Relaxed structures: AuSr on amorphous ZrO2

The learned potential PET-MAD made the oxide and the electrode by melting and quenching. DFT then relaxed the atoms toward forces of 0.1 eV/Å.

A periodic stack of oxide and electrode (Au17O84Sr16Zr42), relaxed in r2SCAN:
159
Lattice="10.5 0 0 0 10.5 0 0 0 24.1559" pbc="T T T"
O 9.217 3.823 0.129
Zr 6.644 6.187 0.122
Zr 7.874 2.273 0.3
O 0.793 0.591 0.433
O 8.599 0.443 0.734
O 6.017 1.459 0.678
Zr 2.181 2.069 0.668
O 4.648 6.053 0.766
O 6.784 8.41 1.019
O 6.798 4.085 1.072
O 2.237 7.014 1.213
O 8.205 6.285 1.511
Zr 4.999 3.422 1.679
O 2.698 3.946 1.715
O 9.507 8.764 1.697
O 3.432 0.887 1.764
Zr 5.255 10.34 1.845
O 4.177 8.543 1.98
Zr 10.083 0.417 2.159
O 0.377 5.366 2.239
O 8.723 2.369 2.314
Zr 8.99 4.534 2.253
Zr 0.682 7.486 2.516
O 1.095 1.888 2.571
Zr 4.092 6.73 2.913
Zr 7.761 8.078 2.882
O 1.147 9.575 2.866
O 5.52 2.059 3.004
O 6.845 9.96 3.047
O 4.705 4.653 3.33
O 6.159 6.897 3.275
Zr 2.49 0.451 3.613
Zr 1.524 3.875 3.564
O 7.629 4.319 3.941
O 2.167 7.024 3.854
O 9.552 7.212 3.866
O 10.097 3.724 4.026
O 4.408 10.348 4.054
O 9.624 0.598 4.212
O 2.914 2.401 4.211
Zr 8.559 2.375 4.507
Zr 4.832 2.499 4.852
Zr 6.226 5.499 4.903
O 7.637 8.64 4.963
O 4.391 6.61 5.089
Zr 6.197 10.043 5.104
O 6.836 1.444 5.269
O 1.942 4.637 5.344
O 1.854 0.173 5.566
Zr 2.493 6.543 5.918
Zr 9.162 7.393 5.854
O 5.5 3.992 5.989
Zr 10.463 0.39 6.273
O 9.508 2.192 6.288
O 7.458 6.349 6.295
O 4.386 1.364 6.446
O 0.321 6.499 6.587
O 5.251 9.273 6.718
O 2.467 8.329 6.814
O 9.708 9.111 6.753
Zr 3.386 10.156 7.038
Sr 0.369 4.053 7.367
Sr 5.983 7.439 8.147
Sr 5.21 2.955 8.174
Au 1.167 0.844 8.719
Au 3.281 5.543 8.699
Sr 0.789 8.035 8.658
Au 7.88 4.41 9.001
Sr 8.613 1.424 9.79
Au 3.33 10.013 9.842
Au 8.563 8.708 10.434
Au 1.087 5.31 10.473
Au 5.606 0.798 10.599
Au 5.441 4.957 10.689
Sr 2.735 2.666 10.911
Sr 3.879 7.491 11.642
Sr 8.652 5.72 11.687
Sr 0.588 10.02 12.217
Au 8.86 1.817 12.843
Au 0.415 3.694 12.839
Au 1.092 6.927 12.786
Sr 5.98 2.773 13.039
Au 3.974 10.37 12.972
Sr 7.069 9.577 13.115
Au 6.108 6.209 13.671
Au 2.316 1.846 13.946
Au 9.2 7.684 14.203
Sr 3.124 4.918 14.436
Au 0.182 5.406 15.086
Au 4.774 8.338 15.248
Sr 10.055 2.271 15.74
Sr 1.359 8.521 15.689
Sr 4.088 0.75 16.214
Sr 7.884 5.657 16.48
O 3.071 4.635 16.771
O 8.472 0.288 17.102
O 8.329 3.137 17.431
Zr 7.07 1.557 17.649
O 5.666 6.133 17.553
O 1.649 7.305 17.731
Zr 1.392 5.277 17.793
O 0.601 9.922 17.93
O 5.006 2.6 18.031
O 0.654 3.042 18.032
O 8.012 7.915 17.978
Zr 5.756 8.119 18.102
Zr 4.492 4.612 18.193
O 5.748 10.348 18.164
O 3.048 0.061 18.496
O 9.923 5.447 18.547
Zr 9.133 9.589 18.594
Zr 1.21 1.221 18.961
Zr 2.072 8.727 19.105
Zr 9.371 3.523 19.171
O 2.799 5.19 19.266
O 4.102 8.005 19.274
O 9.65 1.313 19.51
O 7.662 4.825 19.497
Zr 4.621 1.145 19.575
Zr 8.563 6.652 19.739
O 6.828 1.967 19.768
O 2.79 2.159 19.8
O 10.084 8.077 19.869
O 6.623 7.486 20.057
O 5.106 5.019 20.16
O 7.919 9.842 20.224
O 1.292 10.267 20.54
O 2.029 7.392 20.669
O 0.745 3.553 20.858
Zr 3.815 6.447 20.974
Zr 6.524 3.872 21.082
Zr 8.241 1.11 21.22
O 8.664 3.322 21.174
O 5.08 10.462 21.187
O 4.707 2.58 21.311
O 9.552 5.952 21.415
Zr 6.343 8.8 21.549
Zr 2.629 3.089 21.625
Zr 0.493 7.411 21.955
O 3.241 4.913 22.193
O 4.761 7.708 22.316
O 9.805 1.31 22.447
Zr 10.129 4.195 22.453
Zr 0.932 0.043 22.561
O 6.919 2.244 22.564
O 6.623 5.07 22.643
O 2.653 1.249 22.72
O 9.949 8.96 22.734
O 7.292 10.264 22.691
O 7.469 7.606 22.858
Zr 5.04 1.224 22.968
O 1.94 8.816 23.084
O 0.647 5.903 23.315
O 1.398 3.459 23.426
O 4.68 9.952 23.94
O 4.049 2.876 24.012
Zr 8.356 9.092 24.007
Zr 2.449 5.301 24.114
Zr 3.544 8.151 24.05

A periodic stack of oxide and electrode (Au17O84Sr16Zr42), relaxed in r2SCAN:
159
Lattice="10.5 0 0 0 10.5 0 0 0 24.3738" pbc="T T T"
O 2.42 0.177 0.259
Zr 6.788 5.431 0.303
Zr 3.599 7.022 0.286
Zr 8.52 8.889 0.257
Zr 9.727 3.761 0.536
O 4.748 8.757 0.462
O 8.328 1.99 0.574
O 0.961 2.455 0.665
O 1.938 8.054 0.846
O 10.244 10.222 0.94
Zr 6.262 1.952 1.045
O 0.593 5.018 1.1
O 7.156 7.515 1.15
O 5.042 6.053 1.355
O 9.633 7.671 1.465
O 3.004 3.739 1.647
O 6.087 3.87 1.674
O 7.667 9.956 1.742
O 5.05 0.513 1.823
O 8.278 5.101 1.831
Zr 0.867 6.699 2.037
Zr 1.903 9.844 2.088
Zr 5.81 9.024 2.256
Zr 9.145 0.935 2.363
O 9.622 2.957 2.556
O 2.895 6.384 2.575
Zr 1.667 2.592 2.809
Zr 4.338 4.722 2.789
O 0.659 0.742 3.034
O 7.19 1.783 3.017
Zr 8.263 6.927 2.989
O 3.726 9.139 3.104
Zr 7.642 3.799 3.379
O 6.259 7.559 3.625
O 1.153 8.475 3.563
O 10.261 6.282 3.676
O 3.468 2.746 3.883
Zr 4.072 0.691 4.026
O 5.746 4.023 4.125
O 6.017 10.115 4.157
O 9.044 0.546 4.384
O 7.934 5.484 4.46
Zr 3.349 7.401 4.478
O 8.612 8.184 4.596
O 3.833 5.456 4.717
O 0.912 2.786 4.75
Zr 0.086 7.736 5.112
O 2.518 0.204 5.194
Zr 0.464 0.669 5.211
Zr 7.137 1.091 5.159
O 7.918 3.022 5.401
O 5.18 1.725 5.574
Zr 6.689 8.406 5.576
Zr 4.36 3.657 5.752
O 1.917 7.236 5.828
O 4.62 8.22 5.849
O 0.19 9.434 6.291
Zr 7.708 4.848 6.438
O 7.36 10.122 6.503
Zr 0.615 3.546 6.623
O 9.826 5.122 6.739
O 7.183 6.841 6.744
O 10.405 1.681 6.847
O 2.608 3.733 6.911
O 5.704 4.468 6.94
Sr 2.66 9.179 7.237
Sr 9.248 0.045 8.263
Sr 5.607 6.351 8.571
Sr 9.962 6.197 9.116
Au 2.283 0.82 9.317
Au 2.643 6.922 9.348
Sr 2.785 3.804 9.413
Au 7.783 4.04 9.366
Au 10.408 2.872 9.64
Au 7.475 8.473 9.796
Au 0.84 8.935 10.248
Sr 5.123 10.409 10.616
Au 8.331 1.591 11.072
Au 7.641 6.175 11.42
Sr 5.711 3.888 11.97
Sr 1.397 0.942 12.128
Sr 2.606 7.205 12.312
Sr 8.641 9.025 12.515
Sr 9.593 4.021 12.664
Au 5.679 7.622 12.806
Au 2.302 3.994 12.887
Au 6.6 1.067 13.255
Au 3.988 9.957 13.439
Au 4.354 5.153 14.394
Au 7.032 3.653 14.644
Au 0.868 2.34 14.737
Au 3.834 7.755 15.185
Sr 4.149 2.116 15.277
Au 6.074 9.657 15.437
Sr 1.388 5.812 15.747
Sr 6.819 6.6 15.741
Sr 8.412 1.152 15.942
Sr 1.527 9.664 15.929
O 10.257 0.212 17.156
O 0.396 4.281 17.483
O 3.183 2.234 17.63
O 1.297 7.644 17.563
O 3.647 9.565 17.607
O 3.082 5.462 17.767
O 7.781 5.541 17.834
O 5.498 7.266 17.936
Zr 3.372 7.469 18.182
Zr 2.195 3.796 18.294
O 7.452 0.148 18.397
O 8.568 2.4 18.364
Zr 5.811 9.449 18.407
Zr 9.229 4.362 18.549
Zr 2.967 0.525 18.848
Zr 9.773 0.643 18.913
O 5.086 0.782 19.154
Zr 6.422 6.006 19.262
Zr 0.36 7.789 19.311
O 0.896 1.941 19.45
Zr 6.792 1.853 19.501
O 6.188 3.93 19.519
O 9.888 6.068 19.538
O 9.427 9.193 19.473
O 1.526 9.704 19.47
O 4.27 8.592 19.848
O 6.832 8.281 20.142
O 2.228 4.133 20.234
O 2.076 7.184 20.268
O 9.383 3.808 20.583
O 4.77 6.009 20.655
O 8.337 0.808 20.782
O 7.385 5.726 21.083
Zr 0.714 3.047 21.218
Zr 2.648 9.123 21.222
Zr 8.439 9.176 21.295
O 6.391 2.268 21.444
O 9.768 7.687 21.63
Zr 5.838 4.261 21.734
Zr 2.798 5.646 21.688
Zr 9.372 5.705 21.716
Zr 5.499 7.832 21.802
O 0.793 4.967 22.1
O 3.941 3.964 22.212
O 4.519 9.712 22.198
O 1.183 9.976 22.252
O 3.441 7.498 22.538
O 1.888 2.142 22.605
Zr 7.871 1.671 22.756
O 7.256 8.407 22.827
O 9.848 2.447 22.901
O 5.67 6.13 23.129
O 9.036 10.311 23.056
O 6.804 3.607 23.507
Zr 0.559 0.713 23.63
O 8.798 5.289 23.637
O 6.432 0.627 23.787
O 2.755 5.394 23.808
Zr 4.379 0.103 23.971
Zr 2.825 3.317 24.02
O 4.425 2.177 24.271
